Relaxed point defects in BiLa3O6 (Ia-3)

Each is one defect in a periodic cell, named by the atoms that it adds and removes. Nearby atoms may have rearranged, and its site needn't be the most stable one. Unless it was free, the lattice is the bulk crystal's, which may come from another functional.

Bi in place of one O atom (Bi9La24O47, charge +4, atomic moments summing to 0.8 μB), loosely relaxed in r2SCAN:
80
Lattice="0 0 -11.3147 0 11.3147 0 11.3147 0 0" pbc="T T T"
La 2.817 5.315 -11.302
La 2.848 10.96 -11.301
La 5.775 2.809 -11.177
La 0.002 8.473 -11.023
O 7.108 4.437 -10.177
O 4.234 9.305 -9.955
O 9.545 9.836 -9.96
O 4.307 1.21 -9.943
O 10.101 1.749 -9.893
O 1.116 4.067 -9.937
O 1.801 7.09 -9.914
O 7.027 7.633 -9.863
O 10.034 6.82 -9.811
O 1.277 10.116 -9.751
O 7.206 1.187 -9.618
O 4.269 4.129 -9.291
La 5.626 10.759 -8.795
Bi 8.653 2.705 -8.569
Bi 2.197 2.771 -8.538
La 5.973 5.89 -8.533
Bi 2.669 8.474 -8.48
La 10.955 11.222 -8.473
La 0.196 5.717 -8.425
Bi 8.634 8.391 -8.437
Bi 5.178 2.585 -8.117
O 4.177 7.084 -7.465
O 7.268 9.862 -7.43
O 9.88 4.396 -7.259
O 1.251 1.208 -7.213
O 9.502 1.409 -7.003
O 6.433 4.014 -6.969
O 1.633 4.15 -7.003
O 1.18 7.234 -6.954
O 10.189 9.709 -6.923
O 4.406 10.437 -6.867
O 7.199 6.922 -6.845
La 5.654 8.53 -5.963
La 11.185 2.809 -5.897
La 2.841 5.986 -5.677
La 2.806 0.294 -5.585
La 8.41 5.325 -5.613
La 8.508 10.939 -5.63
La 0.009 8.462 -5.276
La 5.71 2.879 -4.915
O 7.422 1.363 -4.359
O 9.606 6.972 -4.448
O 1.732 9.972 -4.439
O 3.899 4.294 -4.321
O 4.385 7.331 -4.348
O 6.921 9.639 -4.331
O 1.252 1.745 -4.209
O 10.016 3.955 -4.242
O 4.275 1.245 -3.981
O 1.417 6.91 -3.927
O 9.94 10.016 -3.876
O 7.02 4.374 -3.8
Bi 8.505 8.457 -2.857
Bi 2.745 2.813 -2.788
Bi 8.567 2.803 -2.785
La 5.236 5.711 -2.784
La 10.974 5.673 -2.842
Bi 2.824 8.469 -2.838
La 6.024 11.243 -2.836
La 0.366 11.277 -2.794
O 10.002 1.233 -1.661
O 6.958 6.905 -1.672
O 1.384 4.423 -1.636
O 4.331 10.056 -1.645
O 10.04 7.403 -1.451
O 6.984 1.609 -1.39
O 1.313 9.583 -1.397
O 4.373 4.028 -1.26
O 9.616 4.285 -1.262
O 3.851 7.013 -1.263
O 7.387 9.909 -1.282
O 1.724 1.376 -1.202
La 11.289 2.841 -0.393
La 5.652 8.449 -0.419
La 8.552 0.241 -0.064
La 8.461 6.005 -0.047
